Relaxed structures: Y3TiO6

Biaxial strain was applied to Y3TiO6 in the (0001) plane. Positive strain is tensile. Indices refer to the conventional cell of the ordered crystal (P-62m). The atoms and the rest of the lattice relaxed, so that the only stress is the imposed one.

Y3TiO6 (P-62m), spin-polarized, relaxed in PBEsol (VASP):
{"group": "P-62m", "cell": {"a": 6.782, "c": 4.217}, "sites": [["O", "1b", 0, 0, 0.5], ["O", "2d", "1/3", "2/3", 0.5], ["O", "3f", 0, 0.7244, 0], ["Ti", "1a", 0, 0, 0], ["Y", "3g", 0, 0.6394, 0.5]]}

Y3TiO6 (P-62m), +0.75% biaxial strain in the (0001) plane, spin-polarized, relaxed in r2SCAN (VASP):
{"group": "P-62m", "cell": {"a": 6.88, "c": 4.213}, "sites": [["O", "1b", 0, 0, 0.5], ["O", "2d", "1/3", "2/3", 0.5], ["O", "3f", 0, 0.7244, 0], ["Ti", "1a", 0, 0, 0], ["Y", "3g", 0, 0.6374, 0.5]]}

Y3TiO6 (P-62m), +0.75% biaxial strain in the (0001) plane, spin-polarized, relaxed in PBEsol (VASP):
{"group": "P-62m", "cell": {"a": 6.832, "c": 4.192}, "sites": [["O", "1b", 0, 0, 0.5], ["O", "2d", "1/3", "2/3", 0.5], ["O", "3f", 0, 0.7261, 0], ["Ti", "1a", 0, 0, 0], ["Y", "3g", 0, 0.6374, 0.5]]}

Y3TiO6 (P-62m), +1.5% biaxial strain in the (0001) plane, spin-polarized, relaxed in r2SCAN (VASP):
{"group": "P-62m", "cell": {"a": 6.931, "c": 4.189}, "sites": [["O", "1b", 0, 0, 0.5], ["O", "2d", "1/3", "2/3", 0.5], ["O", "3f", 0, 0.7259, 0], ["Ti", "1a", 0, 0, 0], ["Y", "3g", 0, 0.6355, 0.5]]}

Y3TiO6 (P-62m), +1.5% biaxial strain in the (0001) plane, spin-polarized, relaxed in PBEsol (VASP):
{"group": "P-62m", "cell": {"a": 6.883, "c": 4.166}, "sites": [["O", "1b", 0, 0, 0.5], ["O", "2d", "1/3", "2/3", 0.5], ["O", "3f", 0, 0.7277, 0], ["Ti", "1a", 0, 0, 0], ["Y", "3g", 0, 0.6351, 0.5]]}

Y3TiO6 (P-62m), +2.25% biaxial strain in the (0001) plane, spin-polarized, relaxed in r2SCAN (VASP):
{"group": "P-62m", "cell": {"a": 6.983, "c": 4.163}, "sites": [["O", "1b", 0, 0, 0.5], ["O", "2d", "1/3", "2/3", 0.5], ["O", "3f", 0, 0.7274, 0], ["Ti", "1a", 0, 0, 0], ["Y", "3g", 0, 0.6333, 0.5]]}

Y3TiO6 (P-62m), +2.25% biaxial strain in the (0001) plane, spin-polarized, relaxed in PBEsol (VASP):
{"group": "P-62m", "cell": {"a": 6.933, "c": 4.139}, "sites": [["O", "1b", 0, 0, 0.5], ["O", "2d", "1/3", "2/3", 0.5], ["O", "3f", 0, 0.7292, 0], ["Ti", "1a", 0, 0, 0], ["Y", "3g", 0, 0.6328, 0.5]]}

Y3TiO6 (P-62m), +2.25% biaxial strain in the (0001) plane, other dimensions held, spin-polarized, relaxed in r2SCAN (VASP):
{"group": "P-62m", "cell": {"a": 6.983, "c": 4.237}, "sites": [["O", "1b", 0, 0, 0.5], ["O", "2d", "1/3", "2/3", 0.5], ["O", "3f", 0, 0.727, 0], ["Ti", "1a", 0, 0, 0], ["Y", "3g", 0, 0.6374, 0.5]]}

Y3TiO6 (P-62m), +2.25% biaxial strain in the (0001) plane, other dimensions held, spin-polarized, relaxed in PBEsol (VASP):
{"group": "P-62m", "cell": {"a": 6.933, "c": 4.218}, "sites": [["O", "1b", 0, 0, 0.5], ["O", "2d", "1/3", "2/3", 0.5], ["O", "3f", 0, 0.7288, 0], ["Ti", "1a", 0, 0, 0], ["Y", "3g", 0, 0.6372, 0.5]]}
